Relaxed crystal structures

KNaGa2Te4 (C2/c), relaxed in r2SCAN+rVV10:
{"group": "C2/c", "cell": {"a": 11.733, "b": 11.703, "c": 15.701, "beta": 98}, "sites": [["K", "8f", 0.4972, 0.1573, 0.1118], ["Na", "8f", 0.2483, 0.1057, 0.6316], ["Ga", "8f", 0.4029, 0.2095, 0.8531], ["Ga", "8f", 0.1474, 0.0448, 0.3367], ["Te", "4e", 0, 0.9064, 0.25], ["Te", "4e", 0, 0.4237, 0.25], ["Te", "8f", 0.2075, 0.4283, 0.0537], ["Te", "8f", 0.2542, 0.1565, 0.2265], ["Te", "8f", 0.4254, 0.314, 0.5531]]}

RbGaO2 (Pbca), relaxed in r2SCAN+rVV10:
{"group": "Pbca", "cell": {"a": 5.598, "b": 11.253, "c": 16.271}, "sites": [["Rb", "8c", 0.7557, 0.0169, 0.0632], ["Rb", "8c", 0.8052, 0.2617, 0.1856], ["Ga", "8c", 0.2587, 0.0064, 0.1882], ["Ga", "8c", 0.2885, 0.2607, 0.0634], ["O", "8c", 0.5865, 0.2907, 0.0187], ["O", "8c", 0.1722, 0.4042, 0.1026], ["O", "8c", 0.3157, 0.1596, 0.152], ["O", "8c", 0.9469, 0.9799, 0.2204]]}

CsRbGa2O4 (Pbca), relaxed in r2SCAN+rVV10:
{"group": "Pbca", "cell": {"a": 5.749, "b": 11.539, "c": 16.207}, "sites": [["Rb", "8c", 0.753, 0.0064, 0.0588], ["Cs", "8c", 0.791, 0.2555, 0.1832], ["Ga", "8c", 0.2619, 0.0059, 0.188], ["Ga", "8c", 0.2733, 0.2585, 0.0626], ["O", "8c", 0.5419, 0.2956, 0.0062], ["O", "8c", 0.1732, 0.3979, 0.1069], ["O", "8c", 0.3282, 0.1496, 0.1431], ["O", "8c", 0.9552, 0.9889, 0.2209]]}

RbKGa2O4 (Pbca), relaxed in r2SCAN+rVV10:
{"group": "Pbca", "cell": {"a": 5.531, "b": 11.096, "c": 16.147}, "sites": [["Rb", "8c", 0.7586, 0.0203, 0.0666], ["K", "8c", 0.8192, 0.2684, 0.1875], ["Ga", "8c", 0.253, 0.0058, 0.1879], ["Ga", "8c", 0.2973, 0.2616, 0.0634], ["O", "8c", 0.6129, 0.2832, 0.0273], ["O", "8c", 0.1772, 0.4089, 0.0984], ["O", "8c", 0.2924, 0.165, 0.1568], ["O", "8c", 0.9441, 0.9693, 0.2223]]}

CsKGa2O4 (Pbca), relaxed in r2SCAN+rVV10:
{"group": "Pbca", "cell": {"a": 5.686, "b": 11.346, "c": 16.239}, "sites": [["Cs", "8c", 0.7581, 0.0181, 0.0717], ["K", "8c", 0.8235, 0.2708, 0.191], ["Ga", "8c", 0.2546, 0.004, 0.1874], ["Ga", "8c", 0.2943, 0.2588, 0.0628], ["O", "8c", 0.6049, 0.2738, 0.028], ["O", "8c", 0.1931, 0.4039, 0.1003], ["O", "8c", 0.2706, 0.16, 0.154], ["O", "8c", 0.9697, 0.9648, 0.2329]]}

Rb3KGa4O8 (P212121), relaxed in r2SCAN+rVV10:
{"group": "P2_12_12_1", "cell": {"a": 5.584, "b": 11.225, "c": 16.132}, "sites": [["Rb", "4a", 0.7568, 0.0196, 0.0705], ["Rb", "4a", 0.2447, 0.9883, 0.9394], ["K", "4a", 0.8232, 0.2739, 0.1889], ["Rb", "4a", 0.1849, 0.7439, 0.8143], ["Ga", "4a", 0.2477, 0.0048, 0.1884], ["Ga", "4a", 0.7441, 0.9927, 0.8134], ["Ga", "4a", 0.2953, 0.2616, 0.0613], ["Ga", "4a", 0.7056, 0.7396, 0.9361], ["O", "4a", 0.617, 0.2725, 0.0329], ["O", "4a", 0.4113, 0.7056, 0.983], ["O", "4a", 0.1895, 0.4094, 0.0968], ["O", "4a", 0.8275, 0.596, 0.8975], ["O", "4a", 0.2545, 0.1597, 0.1498], ["O", "4a", 0.6745, 0.8376, 0.8443], ["O", "4a", 0.9475, 0.9631, 0.2257], ["O", "4a", 0.0569, 0.0139, 0.7795]]}

Rb3KGa4O8 (P21/c), relaxed in r2SCAN+rVV10:
{"group": "P2_1/c", "cell": {"a": 16.044, "b": 5.589, "c": 11.213, "beta": 89.79}, "sites": [["K", "4e", 0.0599, 0.7571, 0.0106], ["Rb", "4e", 0.181, 0.8044, 0.2599], ["Rb", "4e", 0.5631, 0.7554, 0.4825], ["Rb", "4e", 0.6865, 0.8031, 0.2377], ["Ga", "4e", 0.1841, 0.2633, 0.0096], ["Ga", "4e", 0.0621, 0.2816, 0.2633], ["Ga", "4e", 0.6923, 0.2602, 0.4934], ["Ga", "4e", 0.5648, 0.2866, 0.2396], ["O", "4e", 0.0081, 0.5606, 0.3055], ["O", "4e", 0.0978, 0.1575, 0.4081], ["O", "4e", 0.1513, 0.3373, 0.1636], ["O", "4e", 0.2129, 0.9459, 0.9852], ["O", "4e", 0.5172, 0.5808, 0.2076], ["O", "4e", 0.606, 0.1675, 0.0968], ["O", "4e", 0.654, 0.3208, 0.341], ["O", "4e", 0.722, 0.9459, 0.5204]]}
